Relaxed structures from a DFT study of gaseous MoCp2(OMe)2; name: bis(cyclopentadienyl)dimethoxomolybdenum

They can include metastable forms and fragments. An ion may have rearranged or come apart. Learned potentials proposed many of the starting structures.

The neutral form of MoCp2(OMe)2 (12 C, 16 H, 1 Mo and 2 O atoms, singlet), relaxed in ωB97X-D3(BJ):
31
pbc="F F F"
Mo -0.225 0.097 -0.21
C -2.465 0.016 0.07
C -2.103 1.401 0.002
C -1.34 1.676 1.168
C -1.198 0.492 1.912
C -1.874 -0.565 1.238
H -3.147 -0.489 -0.605
H -2.399 2.122 -0.757
H -0.833 2.614 1.381
H -0.576 0.384 2.798
H -1.995 -1.587 1.592
C -1.018 -1.094 -1.957
C -0.343 0.046 -2.506
C 1.036 -0.123 -2.213
C 1.204 -1.304 -1.468
C -0.067 -1.921 -1.279
H -2.065 -1.337 -2.107
H -0.783 0.855 -3.085
H 1.815 0.61 -2.409
H 2.139 -1.628 -1.018
H -0.257 -2.878 -0.798
C 2.044 2.059 0.34
O 0.86 1.785 -0.35
H 1.917 2.053 1.44
H 2.387 3.067 0.038
H 2.854 1.338 0.116
C 1.28 -1.566 1.743
O 1.252 -0.346 1.079
H 1.362 -2.437 1.058
H 2.158 -1.597 2.416
H 0.38 -1.747 2.369

The cation of MoCp2(OMe)2 (12 C, 16 H, 1 Mo and 2 O atoms, charge +1, doublet), relaxed in ωB97X-D3(BJ):
31
pbc="F F F"
Mo -0.193 0.168 -0.094
C -2.528 0.415 -0.168
C -1.963 1.666 0.171
C -1.334 1.522 1.44
C -1.526 0.193 1.884
C -2.234 -0.512 0.883
H -3.096 0.2 -1.072
H -1.975 2.57 -0.438
H -0.752 2.285 1.952
H -1.121 -0.233 2.8
H -2.53 -1.56 0.923
C -0.907 -1.372 -1.708
C -0.51 -0.182 -2.393
C 0.888 -0.035 -2.219
C 1.342 -1.072 -1.379
C 0.228 -1.906 -1.054
H -1.907 -1.8 -1.692
H -1.153 0.473 -2.98
H 1.485 0.795 -2.593
H 2.358 -1.189 -1.003
H 0.252 -2.807 -0.444
C 2.194 1.97 -0.033
O 0.802 1.806 -0.203
H 2.529 1.481 0.896
H 2.407 3.049 0.016
H 2.761 1.537 -0.878
C 1.296 -1.537 1.892
O 1.101 -0.293 1.265
H 1.875 -2.228 1.251
H 1.87 -1.373 2.819
H 0.344 -2.034 2.159

The anion of MoCp2(OMe)2 (12 C, 16 H, 1 Mo and 2 O atoms, charge -1, quartet), relaxed in ωB97X-D3(BJ):
31
pbc="F F F"
Mo 0.205 0.016 0.453
C -0.394 -0.408 2.684
C -0.318 1.006 2.527
C -1.329 1.41 1.609
C -2.008 0.234 1.176
C -1.457 -0.886 1.858
H 0.27 -1.021 3.294
H 0.413 1.661 3.003
H -1.512 2.423 1.251
H -2.777 0.195 0.404
H -1.751 -1.927 1.725
C -2.46 -0.629 -2.116
C -1.154 -1.084 -1.945
C -0.284 0.064 -1.839
C -1.121 1.228 -2.006
C -2.438 0.806 -2.157
H -3.356 -1.256 -2.168
H -0.829 -2.125 -1.878
H 0.784 0.06 -2.08
H -0.759 2.26 -2.004
H -3.315 1.454 -2.251
C 2.241 -1.863 -0.768
O 1.356 -1.621 0.273
H 2.968 -2.655 -0.484
H 1.726 -2.216 -1.689
H 2.824 -0.962 -1.052
C 2.914 1.163 0.854
O 1.802 1.179 0.024
H 3.256 0.133 1.094
H 3.768 1.691 0.377
H 2.733 1.673 1.83
